Relaxed structures from a DFT study of interstitial H in LaAlO3 (R-3c)

They can include metastable forms and reference structures, such as a clean host or a free molecule. Learned potentials proposed many of the starting structures, and made any amorphous part.

A periodic cell (Al32HLa32O96, charge -1), relaxed in r2SCAN:
161
Lattice="0 0 -13.1111 0 -12.3986 4.3704 -10.7375 6.1993 4.3704" pbc="T T T"
O -1.35 -0.66 -11.945
Al -2.684 -1.55 -10.92
La -0.005 -9.291 -9.828
La -2.693 -4.647 -9.826
O -0.198 -4.645 -9.838
O -1.329 -2.203 -9.763
La -5.372 0.006 -9.831
O -2.869 0.004 -9.838
La -0.007 -0.004 -9.831
Al 0 -3.098 -8.742
O -6.695 0.696 -7.766
O -1.377 -8.645 -7.71
O -4.034 -3.983 -7.719
O -5.191 -1.536 -7.661
O -1.364 0.655 -7.707
O -7.87 3.105 -7.655
La -5.368 3.096 -7.652
O -9.408 5.307 -7.715
O -4.046 -8.4 -7.583
La -5.367 -6.197 -7.646
O -2.504 -6.195 -7.644
O -6.737 -3.761 -7.596
O -1.351 -3.756 -7.579
La -2.686 -1.538 -7.627
O -9.391 0.881 -7.567
O -4.057 0.921 -7.622
La -10.731 3.099 -7.642
Al -0.009 -9.298 -6.557
Al -2.681 -4.643 -6.551
Al -5.37 0.01 -6.568
Al -8.054 4.645 -6.552
O -6.852 -0.802 -5.65
O -1.323 -10.197 -5.525
O -0.198 -7.753 -5.456
La -8.057 -7.743 -5.459
O -5.555 -7.746 -5.463
La -2.693 -7.741 -5.461
O -4.018 -5.536 -5.527
O -8.248 -3.1 -5.462
La -5.39 -3.13 -5.484
O -2.846 -3.094 -5.459
La -0.005 -3.099 -5.462
O -1.279 -0.902 -5.516
O -3.883 -0.586 -5.504
La -8.052 1.523 -5.466
O -5.547 1.558 -5.479
La -2.687 1.551 -5.473
O -9.39 3.756 -5.538
O -4.008 -9.944 -5.413
O -6.721 -5.33 -5.387
O -1.333 -5.309 -5.389
O -9.448 -0.673 -5.371
Al -2.687 -10.843 -4.377
Al -5.372 -6.2 -4.362
Al -0.001 -6.2 -4.368
Al -8.07 -1.55 -4.371
H -5.373 -1.548 -4.37
Al -2.669 -1.549 -4.369
O -1.292 -2.426 -3.368
O -9.406 2.209 -3.351
O -4.017 2.231 -3.352
O -2.493 -9.291 -3.286
O -4.034 -7.086 -3.349
O -10.561 -4.651 -3.277
La -8.052 -4.65 -3.266
O -5.192 -4.657 -3.261
La -2.687 -4.623 -3.273
La -10.734 0 -3.277
O -7.893 -0.005 -3.281
La -5.348 0.033 -3.254
O -2.491 0.001 -3.278
La -8.046 4.642 -3.278
O -10.541 4.653 -3.283
O -6.719 -6.865 -3.199
O -1.349 -6.855 -3.202
O -6.857 -2.514 -3.235
O -9.46 -2.197 -3.224
O -6.721 2.436 -3.213
O -3.89 -2.297 -3.092
Al -2.684 -7.744 -2.187
Al -5.369 -3.109 -2.171
Al -8.058 1.544 -2.189
O -4.02 -8.633 -1.17
O -1.348 -3.98 -1.173
O -9.388 0.656 -1.161
O -0.179 -10.847 -1.093
O -8.245 -6.207 -1.083
La -5.371 -6.196 -1.088
O -2.869 -6.204 -1.085
La -0.008 -6.199 -1.097
O -6.681 -4.02 -1.117
La -8.053 -1.561 -1.113
O -5.548 -1.563 -1.079
La -2.687 -1.561 -1.088
O -0.179 -1.551 -1.089
O -4.001 0.662 -1.143
O -8.235 3.095 -1.095
La -5.372 3.098 -1.093
O -6.705 -8.412 -1.02
O -1.331 -8.406 -1.025
O -9.375 -3.754 -1.033
O -4.043 -3.795 -0.975
O -6.704 0.884 -1.021
Al -5.367 -9.297 -0.007
Al 0 -9.299 0.001
Al -8.052 -4.655 0.008
Al -2.687 -4.655 0.008
Al -5.367 -0.007 0.004
Al -0.001 0 0
O -6.731 -5.554 1.044
O -1.341 -5.535 1.012
O -9.41 -0.896 1.023
O -4.038 -0.896 1.031
O -6.71 3.763 1.012
O -5.184 -7.752 1.094
La -2.682 -7.755 1.09
La -10.731 -3.095 1.091
O -7.87 -3.104 1.099
La -5.367 -3.105 1.091
O -2.493 -3.105 1.103
O -10.541 1.546 1.098
La -8.046 1.548 1.086
O -5.183 1.55 1.089
La -2.681 1.545 1.089
La -10.734 6.192 1.088
O -1.347 -9.957 1.165
O -9.416 -5.301 1.156
O -4.026 -5.325 1.186
O -6.723 -0.659 1.16
O -9.378 3.985 1.172
Al -2.675 -10.848 2.186
Al -10.73 -6.199 2.188
Al -5.37 -6.204 2.193
Al -0.01 -6.201 2.187
Al -8.055 -1.549 2.181
Al -10.729 3.102 2.184
O -6.693 -7.098 3.213
O -1.361 -7.084 3.199
O -9.389 -2.439 3.205
O -4.015 -2.44 3.212
O -6.713 2.226 3.185
O -1.329 -11.507 3.347
O -2.874 -9.3 3.279
O -9.362 -6.853 3.341
La -8.058 -4.645 3.283
O -5.556 -4.649 3.282
O -6.701 -2.204 3.341
O -8.246 0.006 3.269
O -4.029 -6.862 3.359
O -9.398 2.435 3.359
Al -8.045 -7.75 4.37
Al -2.694 -7.748 4.372
Al -5.372 -3.093 4.367
Al -8.051 1.556 4.363
O -9.41 -3.991 5.395
O -7.865 -6.198 5.463
O -10.56 -1.549 5.461
La -8.052 -1.538 5.459
Al -5.369 -9.293 6.549
Al -8.063 -4.65 6.556
O -9.392 -5.54 7.577
